Relaxed structures: amorphous In52Sn26Si13Al9 oxide

A learned potential made each cell by melting and quenching, and DFT then relaxed it at 0 K.

A cell of the glass, with its volume free (Al3In19O63Si5Sn10), relaxed in r2SCAN+rVV10:
100
Lattice="10.7817 0 0 0 10.7817 0 0 0 10.7817" pbc="T T T"
O 8.751 3.349 0.254
O 10.506 5.246 0.269
O 1.548 6.997 0.328
O 0.371 9.402 0.288
O 2.689 4.028 0.495
Al 6.981 10.092 0.534
O 5.569 2.359 0.564
O 5.92 5.678 0.652
In 10.294 7.453 0.703
Sn 4.478 0.681 0.753
O 7.274 8.446 0.909
In 1.673 2.257 0.951
Sn 2.773 8.298 1.137
Sn 9.962 0.045 1.175
Si 9.779 4.139 1.245
O 4.193 9.578 1.665
O 6.284 0.22 1.904
In 7.229 2.529 1.88
O 0.291 3.41 1.945
O 8.86 6.587 1.974
O 3.187 1.348 2.15
O 8.863 1.325 2.277
O 3.416 6.732 2.392
O 9.486 9.191 2.38
O 0.552 0.832 2.534
O 8.835 4.083 2.609
In 5.447 6.057 2.602
Al 8.063 8.045 2.565
O 1.717 9.044 2.716
O 5.867 3.972 2.754
O 6.398 7.811 3.156
Sn 2.164 0.114 3.417
O 0.572 6.52 3.37
In 5.482 9.642 3.41
Al 2.27 6.084 3.65
In 10.195 2.395 3.663
O 2.468 4.384 4.01
In 9.353 5.617 4.002
In 10.774 8.416 4.021
O 7.135 2.07 4.204
O 8.702 7.789 4.404
O 3.846 10.41 4.398
O 1.886 1.747 4.741
Sn 5.991 3.729 4.716
O 4.98 5.609 4.675
O 7.184 10.182 4.671
Si 2.726 3.169 5.029
O 10.396 4.027 4.996
O 7.6 5.016 5.007
Si 7.747 0.896 5.142
O 9.42 0.949 5.148
O 4.273 2.659 5.129
O 2.909 7.059 5.129
O 1.01 9.932 5.132
O 5.446 8.138 5.502
Si 4.487 6.839 5.592
Sn 7.405 8.538 5.961
O 0.116 6.933 6.095
In 3.281 0.156 6.247
O 7.195 1.093 6.641
O 2.232 3.622 6.557
Sn 10.684 10.748 6.607
O 6.153 3.673 6.707
In 0.397 4.688 6.838
O 9.062 9.471 6.82
In 1.921 7.674 7.007
In 7.668 5.009 7.111
O 4.339 6.364 7.144
O 7.948 7.038 7.155
O 3.432 9.06 7.217
O 1.706 0.76 7.507
O 6.574 9.438 7.726
O 4.539 0.672 7.804
Sn 5.92 2.156 7.921
O 9.41 4.312 7.908
In 9.856 7.603 7.866
O 0.603 9.165 7.933
O 9.874 0.959 8.092
O 1.085 6.213 8.34
In 2.617 2.472 8.41
In 8.039 10.767 8.445
Si 4.886 6.216 8.66
Sn 4.75 9.46 8.685
O 4.479 3.186 8.839
O 6.299 5.395 8.816
O 7.468 1.962 9.088
O 0.977 3.56 9.072
In 9.618 2.687 9.263
O 5.348 7.644 9.321
O 3.645 5.665 9.529
In 1.375 10.414 9.524
O 9.09 7.405 9.755
O 3.087 9.178 10.001
Sn 1.614 5.267 10.081
O 2.885 1.152 10.232
O 5.681 10.479 10.159
In 7.195 6.846 10.318
O 0.152 1.278 10.566
O 8.457 10.61 10.56
In 4.727 4.126 10.735

A cell of the glass, with its volume free (Al4In20O64Si5Sn9), relaxed in r2SCAN+rVV10:
102
Lattice="11.0115 0 0 0 11.0115 0 0 0 11.0115" pbc="T T T"
In 5.944 6.917 0.333
O 0.098 9.897 0.317
In 9.058 10.43 0.515
O 7.64 1.302 0.583
O 9.112 4.095 0.61
Sn 7.285 3.333 1.148
O 0.78 4.378 1.098
In 3.912 2.652 1.313
O 1.985 8.228 1.345
O 5.345 10.318 1.256
O 2.502 0.057 1.488
O 0.164 1.385 1.531
O 6.309 5.075 1.512
Sn 1.183 6.299 1.47
Si 0.514 8.975 1.608
O 10.661 7.586 1.697
In 3.726 9.245 1.869
O 4.765 7.39 1.972
In 10.336 3.28 2.14
In 6.696 0.368 2.298
O 5.755 2.348 2.378
O 3.702 4.567 2.44
O 8.587 10.436 2.502
Al 1.44 0.767 2.725
O 2.515 2.237 2.732
O 8.355 3.226 2.905
O 0.497 9.969 2.908
Sn 5.189 5.825 3.112
O 1.588 5.833 3.375
O 7.175 6.666 3.449
Sn 2.348 3.891 3.83
O 3.111 9.387 3.816
O 0.383 3.154 4.034
O 9.878 5.527 3.966
O 7.292 0.894 4.21
In 8.037 4.819 4.253
O 6.299 9.08 4.271
O 1.479 0.749 4.529
O 5.918 4.554 4.518
Si 7.426 7.919 4.46
O 8.912 8.57 4.475
In 5.946 2.437 4.607
Sn 8.658 10.546 4.591
O 4.28 6.607 4.853
In 1.245 9.646 4.873
Sn 0.381 6.038 5.021
O 3.805 3.102 5.065
In 4.397 8.729 5.199
Al 0.197 1.944 5.347
O 10.143 0.55 5.488
O 5.121 0.739 5.579
O 0.694 7.85 5.628
O 7.693 3.28 5.719
O 1.954 4.837 5.732
In 3.153 1.184 5.928
O 7.224 7.195 5.937
In 4.418 4.956 6.167
O 2.748 10.009 6.331
O 1.427 2.217 6.628
O 10.158 3.118 6.555
O 8.134 10.354 6.585
O 10.908 5.728 7.03
O 5.425 8.932 7.024
Si 8.582 3.226 7.051
In 6.246 10.942 7.071
Si 6.425 7.65 7.268
Sn 0.887 3.983 7.439
O 0.149 9.694 7.479
O 5.057 3.577 7.614
O 5.461 6.38 7.647
In 9.74 0.18 7.787
In 0.194 7.648 7.792
O 8.272 4.57 7.945
O 3.547 0.785 8.001
O 8.263 1.912 7.953
Sn 2.044 10.25 8.223
O 2.141 8.105 8.412
O 7.508 8.13 8.365
O 2.468 4.275 8.674
In 6.228 4.75 8.901
O 0.726 0.7 8.997
In 3.755 2.586 8.995
O 6.331 0.354 9.058
O 0.041 3.966 9.317
O 9.816 7.118 9.338
In 3.435 6.993 9.544
O 9.011 0.327 9.709
Al 7.596 1.477 9.701
Si 8.31 7.663 9.695
In 9.288 4.895 9.771
O 7.116 3.236 10.072
O 7.555 6.23 10.104
O 2.752 10.348 10.096
O 4.754 5.521 10.192
O 4.804 8.41 10.296
In 4.84 10.627 10.269
Al 1.483 4.212 10.368
O 1.909 5.981 10.631
O 4.757 1.821 10.655
O 2.23 2.593 10.722
Sn 1.327 0.666 10.914
O 8.064 8.652 10.924

A cell of the glass, with its volume free (Al3In19O63Si5Sn10), relaxed in r2SCAN+rVV10:
100
Lattice="10.8827 0 0 0 10.8827 0 0 0 10.8827" pbc="T T T"
O 2.326 2.468 0.091
O 6.832 8.702 0.347
O 4.415 10.425 0.326
O 1.98 7 0.353
In 2.679 9.033 0.608
Al 9.617 9.167 0.648
Sn 0.675 3.547 0.745
In 8.957 1.308 0.846
O 1.786 0.168 0.974
O 6.838 0.614 1.023
Sn 7.096 6.835 1.095
O 0.475 8.966 1.337
In 3.587 1.274 1.393
In 0.086 6.848 1.353
O 10.346 4.899 1.614
Sn 4.195 4.509 1.657
O 5.997 5.295 1.784
O 8.913 7.772 1.795
O 2.137 4.384 1.926
In 5.789 9.691 1.922
O 9.568 10.556 2.005
O 10.245 2.409 2.319
O 3.738 8.9 2.387
O 4.557 2.744 2.539
Sn 0.584 10.595 2.589
O 6.366 7.741 2.771
O 1.083 6.869 3.206
O 2.078 1.001 3.335
Al 1.97 5.395 3.443
O 3.739 5.534 3.377
Sn 9.869 4.018 3.488
O 8.459 5.451 3.578
O 5.129 0.003 3.654
In 8.328 7.966 3.842
O 7.543 9.915 3.824
In 5.367 6.506 4.122
O 1.123 9.56 4.205
In 3.331 9.64 4.214
O 0.813 4.376 4.3
Si 6.549 0.058 4.536
In 5.212 2.719 4.538
O 6.989 1.609 4.662
Si 2.179 1.482 4.92
O 3.116 2.818 4.99
In 0.675 7.684 5.118
O 5.856 4.649 5.181
O 6.984 7.196 5.322
O 9.607 7.281 5.331
O 4.271 8.082 5.269
O 9.275 3.548 5.374
O 2.992 0.248 5.668
O 0.809 1.856 5.653
In 8.339 5.461 5.696
O 2.151 6.132 5.722
O 6.18 10.529 6.109
In 1.753 4.053 6.191
O 5.352 2.437 6.712
In 6.058 8.453 6.668
In 9.951 2.125 6.871
O 1.692 8.583 6.858
Sn 3.275 7.289 6.969
Sn 5.329 4.524 7.13
O 8.64 0.375 7.182
Sn 6.847 1.265 7.307
O 5.053 6.499 7.297
O 3.359 4.21 7.568
In 2.633 10.414 7.599
O 0.331 3.671 7.666
O 7.698 5.546 7.659
O 8.059 2.809 7.784
O 4.266 9.087 7.861
O 9.845 8.789 7.952
O 0.109 0.569 8.237
O 10.583 6.179 8.177
O 7.079 8.666 8.415
Al 9.531 10.41 8.474
O 2.786 1.282 8.696
O 2.494 6.719 8.75
In 8.597 7.249 8.767
In 0.659 7.973 8.842
Si 10.862 4.734 8.868
O 5.718 3.959 8.972
O 6.253 0.634 9.195
Sn 7.691 4.173 9.274
In 3.613 3.164 9.368
O 1.784 9.681 9.546
O 9.589 4.252 9.713
In 5.51 9.272 9.664
Sn 1.23 0.833 9.924
O 1.154 4.666 9.986
Si 3.172 6.516 10.233
O 7.587 6.007 10.263
O 9.305 10.429 10.264
O 10.041 7.731 10.419
O 4.284 7.676 10.486
Si 6.313 1.498 10.626
O 7.569 2.582 10.606
O 3.799 5.046 10.602
O 10.659 1.987 10.664
O 4.911 2.282 10.856

A cell of the glass, with its volume free (Al4In20O64Si4Sn10), relaxed in r2SCAN+rVV10:
102
Lattice="10.9992 0 0 0 10.9992 0 0 0 10.9992" pbc="T T T"
Sn 3.324 8.477 0.117
Si 5.979 2.137 0.249
O 4.32 1.999 0.335
O 5.141 9.109 0.572
O 1.37 1.385 0.691
In 10.786 2.78 0.74
O 6.389 0.684 0.838
In 0.747 10.431 0.801
In 8.255 10.762 0.781
O 6.679 3.409 0.996
O 3.59 6.699 0.981
In 6.672 7.56 1.048
O 1.585 4.035 1.176
O 8.363 5.997 1.426
O 9.428 1.384 1.61
O 2.727 9.752 1.74
In 2.858 2.49 1.812
O 7.959 8.982 1.759
In 4.711 10.689 1.884
O 10.181 4.239 2.365
O 0.064 9.12 2.388
O 4.111 4.226 2.578
Si 9.071 5.376 2.732
O 5.823 6.806 2.829
Sn 3.858 6.225 2.923
O 1.83 6.432 2.909
In 6.088 3.794 3.005
O 4.002 1.315 3.227
O 6.882 1.825 3.313
In 1.041 4.534 3.31
O 1.397 2.406 3.44
Sn 1.722 8.68 3.385
In 9.172 8.721 3.414
In 8.985 1.56 3.577
O 7.986 4.524 3.617
O 9.692 6.601 3.635
O 5.727 10.185 3.574
O 3.6 8.169 3.818
O 8.954 10.657 4.202
In 5.726 8.253 4.432
O 1.644 10.449 4.515
Sn 5.708 0.882 4.605
Sn 2.454 1.395 4.85
O 4.252 5.981 4.923
O 7.61 8.582 4.936
O 6.186 3.554 5.118
O 0.349 4.972 5.184
O 1.261 7.709 5.186
O 9.302 2.682 5.275
Al 7.977 3.923 5.348
O 2.823 3.307 5.587
O 9.936 8.616 5.558
Sn 10.287 6.616 5.692
O 4.086 0.523 5.758
Al 8.367 9.987 5.832
Sn 3.116 7.366 5.988
O 7.061 0.591 6.059
O 8.522 5.52 6.067
In 4.593 4.331 6.252
O 4.726 8.529 6.257
In 0.552 9.825 6.262
O 1.302 1.088 6.552
O 9.724 0.059 6.675
In 1.443 4.377 6.864
Sn 9.713 2.059 7.227
O 7.806 3.346 7.225
O 3.021 5.751 7.224
O 2.304 8.869 7.287
O 4.912 2.554 7.435
In 3.984 10.16 7.427
O 5.975 5.438 7.514
O 0.058 6.273 7.54
O 7.865 9.447 7.54
Al 7.683 5.165 7.58
O 10.58 3.762 7.723
Sn 6.642 1.664 7.812
Si 1.553 1.373 8.17
O 10.782 9.119 8.161
O 5.745 10.862 8.407
O 1.984 2.934 8.451
O 8.45 1.207 8.62
O 2.874 0.557 8.701
O 0.048 1.108 8.716
Si 6.676 9.488 8.689
In 1.112 7.698 8.83
O 5.564 8.361 8.832
Sn 9.456 10.397 8.796
O 8.624 5.622 8.942
Al 10.324 5.027 9.014
In 4.956 6.314 9.062
In 3.917 2.593 9.253
O 3.123 7.226 9.528
O 6.266 2.445 9.693
O 3.966 4.553 9.836
O 0.587 5.906 9.942
O 7.687 9.756 9.943
O 9.727 3.85 10.364
O 1.552 9.049 10.462
O 6.345 6.165 10.612
O 10.002 10.511 10.715
In 7.872 4.766 10.781
In 2.375 5.387 10.809

A cell of the glass, with its volume free (Al3In19O61Si5Sn9), relaxed in r2SCAN+rVV10:
97
Lattice="10.7207 0 0 0 10.7207 0 0 0 10.7207" pbc="T T T"
In 0.308 9.092 0.229
O 10.717 2.641 0.287
O 4.2 10.254 0.318
O 6.158 8.212 0.411
Si 1.002 3.886 0.578
Sn 6.24 10.337 0.812
O 3.929 6.372 0.921
In 3.64 1.676 1.022
In 7.953 7.122 1.065
In 6.743 3.468 1.207
O 0.08 5.022 1.259
O 0.034 10.696 1.45
O 5.721 1.602 1.588
O 2.15 3.31 1.566
In 4.04 8.456 1.575
O 9.926 7.766 1.704
In 1.176 6.716 1.949
O 2.07 8.71 2.042
O 8.529 2.632 2.132
O 7.683 5.195 2.114
O 7.741 10.595 2.102
O 5.014 4.26 2.429
Si 4.174 5.649 2.402
Sn 9.427 0.907 2.606
O 5.289 9.722 2.69
O 2.852 1.25 2.822
In 9.464 4.314 2.934
O 2.714 5.739 3.088
O 5.142 6.762 3.129
O 7.685 7.626 3.124
In 1.443 10.438 3.097
Al 1.694 2.707 3.292
O 0.381 1.552 3.509
In 6.281 0.786 3.692
Sn 9.528 8.006 3.687
O 0.543 4.068 3.763
O 9.913 9.981 3.873
O 0.365 6.82 3.987
In 6.559 5.27 4.074
In 6.02 8.371 4.213
O 8.466 1.31 4.505
O 6.308 2.776 4.631
O 2.634 3.316 4.695
O 8.355 4.468 4.784
O 1.995 9.597 4.898
O 4.514 0.927 5.015
In 1.62 5.297 4.994
O 6.982 9.971 4.991
Sn 4.434 3.002 5.293
O 4.834 5 5.383
O 6.87 6.9 5.537
O 9.435 8.306 5.676
O 4.528 8.439 5.703
Sn 8.819 10.34 5.654
Sn 8.066 2.781 5.865
Sn 3.6 10.177 6.01
O 10.024 2.681 6.275
In 0.789 8.479 6.325
O 2.185 6.791 6.366
In 4.263 6.593 6.695
O 7.713 0.859 7.055
O 1.353 4.371 7.141
Si 7.337 6.978 7.058
O 4.236 2.656 7.231
O 10.204 10.298 7.173
Si 0.243 3.228 7.418
O 2.062 10.042 7.387
O 8.522 5.917 7.511
O 7.023 3.354 7.561
O 4.668 10.572 7.728
O 7.911 8.32 7.793
O 6.044 6.462 7.939
O 1.28 2.052 8.025
O 0.144 7.429 8.084
In 5.804 1.53 8.212
Al 0.713 0.332 8.29
O 3.646 5.276 8.44
Sn 2.931 3.402 8.555
O 9.946 3.643 8.674
In 8.379 10.294 8.692
In 1.821 6.44 8.813
Al 9.248 7.397 8.776
O 3.65 7.77 8.839
Sn 7.726 4.66 8.954
O 9.835 1.021 9.237
In 3.352 9.792 9.154
O 6.767 0.369 9.75
O 3.999 2.22 9.784
Si 9.625 2.492 9.845
In 5.008 6.467 9.82
O 1.455 10.416 9.776
O 1.695 4.369 9.904
O 9.22 8.824 9.908
O 8.583 6.216 9.989
O 8.115 3.005 10.181
O 6.164 4.754 10.241
O 1.341 7.292 10.635
